Relaxed point defects in InAgMg2S4 (I-42m)

Each is one defect in a periodic cell, named by the atoms that it adds and removes. Nearby atoms may have rearranged, and its site needn't be the most stable one. Unless it was free, the lattice is the bulk crystal's, which may come from another functional.

La in place of one Mg atom (Ag6In6LaMg11S24, charge +1), loosely relaxed in r2SCAN+rVV10:
48
Lattice="2.889 -8.6669 -5.592 2.889 8.6669 -5.592 8.6669 -2.889 5.592" pbc="T T T"
Mg 5.777 -2.907 -8.392
Mg 8.74 -0.11 -8.383
La 5.775 2.854 -8.383
S 7.247 -1.491 -7.061
S 4.276 -4.279 -7.039
S 4.061 1.286 -6.866
Ag 5.824 -5.731 -5.644
In 8.659 -2.897 -5.611
Ag 5.819 -0.029 -5.559
Ag 11.511 -0.016 -5.624
Ag 5.757 5.762 -5.534
S 4.492 -7.464 -4.329
S 10.049 -1.462 -4.165
S 7.273 1.504 -4.164
S 7.252 -4.286 -4.148
S 13.041 -4.296 -4.123
S 4.298 -1.485 -4.12
S 4.28 4.266 -4.138
Mg 11.445 -2.948 -2.863
Mg 8.633 -5.8 -2.827
Mg 5.889 -2.792 -2.813
Mg 2.902 0.004 -2.784
Mg 8.679 0.034 -2.812
Mg 5.791 2.886 -2.798
Mg 11.503 2.934 -2.772
Mg 8.662 5.781 -2.766
S 7.154 -7.191 -1.484
S 10.058 -4.354 -1.496
S 1.46 -1.481 -1.488
S 4.392 1.406 -1.471
S 7.185 4.364 -1.454
S 10.142 -10.171 -1.407
S 7.243 -1.346 -1.446
S 10.153 1.413 -1.447
S 4.58 -4.2 -1.313
In 11.57 -5.647 -0.092
In 11.555 5.654 -0.083
Ag 8.668 -2.859 0.002
In 5.795 0.014 -0.002
Ag 8.663 2.895 0.016
In 5.895 -5.777 0.076
In 11.418 -0.006 0.108
S 9.99 -7.001 1.272
S 4.423 -1.443 1.435
S 7.215 -4.308 1.497
S 7.186 1.414 1.466
S 10.074 -1.427 1.555
Mg 8.611 0.014 2.849

La in place of one Mg atom (Ag6In6LaMg11S24, charge -1), relaxed in r2SCAN+rVV10:
48
Lattice="2.889 -8.6669 -5.592 2.889 8.6669 -5.592 8.6669 -2.889 5.592" pbc="T T T"
Mg 8.705 -0.1 -8.42
Mg 5.723 -2.726 -8.256
La 5.584 2.765 -8.151
S 4.233 -4.218 -7.021
S 4.195 0.777 -7.019
S 7.253 -1.357 -6.947
In 3.311 3.3 -5.925
Ag 5.739 -5.753 -5.671
Ag 11.552 -0.133 -5.682
In 8.658 -2.866 -5.642
Ag 5.615 5.609 -5.566
Ag 5.787 -0.043 -5.293
S 4.416 -7.41 -4.276
S 13.034 -4.395 -4.286
S 7.25 -4.308 -4.199
S 10.053 -1.484 -4.137
S 7.247 1.577 -4.123
S 4.217 -1.582 -4.046
S 4.29 4.442 -3.752
Mg 11.42 -3.127 -2.961
Mg 2.875 0.129 -2.917
Mg 8.559 -5.843 -2.818
Mg 5.857 -2.875 -2.809
Mg 8.644 0.034 -2.807
Mg 11.489 2.872 -2.707
Mg 5.812 2.968 -2.7
S 1.498 -1.423 -1.556
S 10.265 -10.133 -1.516
S 9.955 -4.395 -1.497
S 7.226 -1.408 -1.465
S 4.399 1.401 -1.465
S 9.904 1.546 -1.493
S 7.126 -7.24 -1.449
S 7.272 4.442 -1.418
S 4.577 -4.263 -1.302
In 11.446 -5.696 -0.048
In 5.745 -0.065 -0.031
In 5.926 -5.755 0.116
Ag 8.848 -2.674 0.128
Ag 8.453 2.798 0.111
S 9.943 -7.106 1.32
S 10.403 -1.14 1.3
S 4.365 -1.498 1.415
S 7.32 -4.266 1.464
S 7.084 1.307 1.529
Mg 8.808 0.005 2.685
Mg 5.841 -2.856 2.782
In 8.703 -2.998 5.491

La in place of one Mg atom (Ag6In6LaMg11S24, atomic moments summing to 0.5 μB), relaxed in r2SCAN+rVV10:
48
Lattice="2.889 -8.6669 -5.592 2.889 8.6669 -5.592 8.6669 -2.889 5.592" pbc="T T T"
Mg 5.777 -2.899 -8.388
Mg 8.726 -0.083 -8.394
La 5.772 2.874 -8.289
S 4.291 -4.289 -7.051
S 7.248 -1.476 -7.071
S 4.062 1.253 -6.877
Ag 5.792 -5.746 -5.621
In 8.659 -2.899 -5.631
Ag 5.832 -0.011 -5.568
Ag 11.522 -0.035 -5.602
Ag 5.742 5.727 -5.533
S 4.436 -7.426 -4.284
S 7.251 -4.289 -4.156
S 10.036 -1.468 -4.155
S 7.272 1.514 -4.161
S 13.039 -4.304 -4.12
S 4.307 -1.474 -4.127
S 4.28 4.26 -4.113
Mg 11.442 -2.959 -2.868
Mg 8.629 -5.8 -2.829
Mg 5.894 -2.783 -2.828
Mg 2.906 0.007 -2.789
Mg 8.679 0.05 -2.814
Mg 5.797 2.886 -2.787
Mg 11.537 2.914 -2.779
Mg 8.663 5.783 -2.781
S 7.184 -7.215 -1.488
S 10.036 -4.346 -1.498
S 1.486 -1.494 -1.497
S 7.257 -1.346 -1.453
S 4.382 1.418 -1.468
S 10.135 1.44 -1.458
S 7.204 4.358 -1.46
S 10.123 -10.154 -1.432
S 4.596 -4.163 -1.314
In 11.568 -5.66 -0.097
In 11.554 5.663 -0.101
In 5.898 -5.778 0.044
Ag 8.661 -2.856 0.024
In 5.783 0.003 -0.012
Ag 8.657 2.892 0.032
In 11.434 0.002 0.072
S 10.024 -7.043 1.29
S 4.4 -1.445 1.433
S 7.222 -4.328 1.509
S 7.175 1.407 1.464
S 10.082 -1.416 1.553
Mg 8.614 0.017 2.847

La in place of one Mg atom (Ag6In6LaMg11S24, charge +1), relaxed in HSE06:
48
Lattice="2.889 -8.6669 -5.592 2.889 8.6669 -5.592 8.6669 -2.889 5.592" pbc="T T T"
Mg 5.775 -2.911 -8.39
Mg 8.737 -0.108 -8.383
La 5.778 2.853 -8.382
S 7.25 -1.496 -7.065
S 4.267 -4.274 -7.038
S 4.077 1.313 -6.89
Ag 5.819 -5.732 -5.645
In 8.658 -2.896 -5.613
Ag 5.818 -0.027 -5.559
Ag 11.513 -0.016 -5.628
Ag 5.764 5.764 -5.526
S 4.469 -7.452 -4.305
S 10.045 -1.468 -4.164
S 7.276 1.513 -4.165
S 7.255 -4.28 -4.148
S 13.05 -4.29 -4.118
S 4.288 -1.488 -4.118
S 4.274 4.261 -4.138
Mg 11.45 -2.943 -2.861
Mg 8.632 -5.799 -2.83
Mg 5.879 -2.797 -2.815
Mg 2.9 0.004 -2.779
Mg 8.677 0.036 -2.817
Mg 5.789 2.887 -2.8
Mg 11.511 2.924 -2.773
Mg 8.666 5.777 -2.764
S 7.147 -7.182 -1.488
S 10.066 -4.358 -1.498
S 1.452 -1.478 -1.485
S 7.232 -1.34 -1.456
S 4.398 1.401 -1.474
S 7.177 4.369 -1.456
S 10.153 -10.179 -1.408
S 10.158 1.403 -1.449
S 4.566 -4.223 -1.332
In 11.566 -5.655 -0.085
In 11.56 5.658 -0.075
Ag 8.665 -2.852 0.002
In 5.794 0.016 -0.002
Ag 8.661 2.898 0.017
In 5.887 -5.774 0.07
In 11.426 -0.008 0.102
S 10.016 -7.021 1.293
S 4.433 -1.434 1.443
S 7.213 -4.322 1.499
S 7.181 1.408 1.469
S 10.084 -1.419 1.556
Mg 8.613 0.013 2.85

La in place of one Mg atom (Ag6In6LaMg11S24, charge -1), loosely relaxed in HSE06:
48
Lattice="2.889 -8.6669 -5.592 2.889 8.6669 -5.592 8.6669 -2.889 5.592" pbc="T T T"
Mg 8.702 -0.098 -8.42
Mg 5.722 -2.724 -8.25
La 5.563 2.769 -8.151
S 4.225 -4.215 -7.025
S 4.211 0.793 -7.048
S 7.259 -1.362 -6.946
In 3.307 3.299 -5.911
Ag 5.74 -5.751 -5.671
Ag 11.551 -0.124 -5.681
In 8.656 -2.866 -5.639
Ag 5.623 5.616 -5.562
Ag 5.787 -0.031 -5.3
S 4.397 -7.403 -4.259
S 13.045 -4.39 -4.283
S 7.254 -4.302 -4.193
S 10.049 -1.493 -4.14
S 7.254 1.585 -4.113
S 4.209 -1.579 -4.05
S 4.285 4.447 -3.75
Mg 11.426 -3.127 -2.964
Mg 2.874 0.127 -2.908
Mg 8.564 -5.845 -2.82
Mg 5.845 -2.88 -2.812
Mg 8.648 0.033 -2.808
Mg 11.489 2.868 -2.708
Mg 5.81 2.974 -2.7
S 1.488 -1.42 -1.555
S 10.266 -10.139 -1.516
S 7.119 -7.227 -1.453
S 9.972 -4.406 -1.497
S 7.211 -1.403 -1.474
S 4.407 1.396 -1.468
S 9.919 1.533 -1.498
S 7.263 4.448 -1.414
S 4.56 -4.294 -1.327
In 11.448 -5.704 -0.044
In 5.746 -0.063 -0.031
In 5.915 -5.752 0.111
Ag 8.849 -2.673 0.119
Ag 8.466 2.797 0.101
S 9.964 -7.113 1.338
S 10.406 -1.145 1.311
S 4.38 -1.487 1.425
S 7.312 -4.279 1.46
S 7.086 1.304 1.524
Mg 8.807 0.002 2.688
Mg 5.842 -2.865 2.786
In 8.704 -2.996 5.493

La in place of one Mg atom (Ag6In6LaMg11S24, atomic moments summing to 0.5 μB), relaxed in HSE06:
48
Lattice="2.889 -8.6669 -5.592 2.889 8.6669 -5.592 8.6669 -2.889 5.592" pbc="T T T"
Mg 5.773 -2.89 -8.369
S 4.255 -4.279 -7.057
S 7.268 -1.467 -7.072
S 4.071 1.383 -6.92
In 8.48 2.754 -5.77
Ag 5.801 -5.707 -5.624
In 8.681 -2.853 -5.616
Ag 5.89 0.135 -5.621
Ag 5.648 5.778 -5.461
S 4.477 -7.468 -4.324
S 7.26 -4.236 -4.16
S 10.07 -1.45 -4.152
S 4.299 -1.385 -4.238
S 13.054 -4.282 -4.112
S 4.261 4.232 -4.071
S 7.25 1.459 -3.973
Mg 5.907 -2.644 -2.904
Mg 8.686 5.677 -2.857
Mg 5.899 -8.735 -2.782
Mg 8.651 -5.778 -2.85
Mg 11.471 -2.925 -2.845
Mg 2.882 -0.036 -2.786
Mg 8.733 0.04 -2.743
Mg 5.762 2.849 -2.711
La 3.116 -5.802 -2.613
S 10.123 -10.231 -1.468
S 7.28 -7.224 -1.513
S 10.081 -4.354 -1.496
S 1.387 -1.496 -1.528
S 4.536 -3.865 -1.385
S 7.301 -1.359 -1.41
S 4.345 1.355 -1.427
S 10.196 1.431 -1.406
S 7.171 4.379 -1.444
In 11.553 -5.678 -0.067
In 11.548 5.67 -0.092
Ag 8.702 -8.685 -0.016
In 5.795 -0.034 -0.006
Ag 8.658 2.91 0.017
Ag 8.584 -2.985 0.099
In 11.421 -0.02 0.131
S 10.133 -7.1 1.363
S 7.06 -4.526 1.371
S 7.181 1.402 1.441
S 4.428 -1.457 1.455
S 10.057 -1.45 1.551
Mg 8.597 -5.783 2.714
Mg 8.589 -0.002 2.84
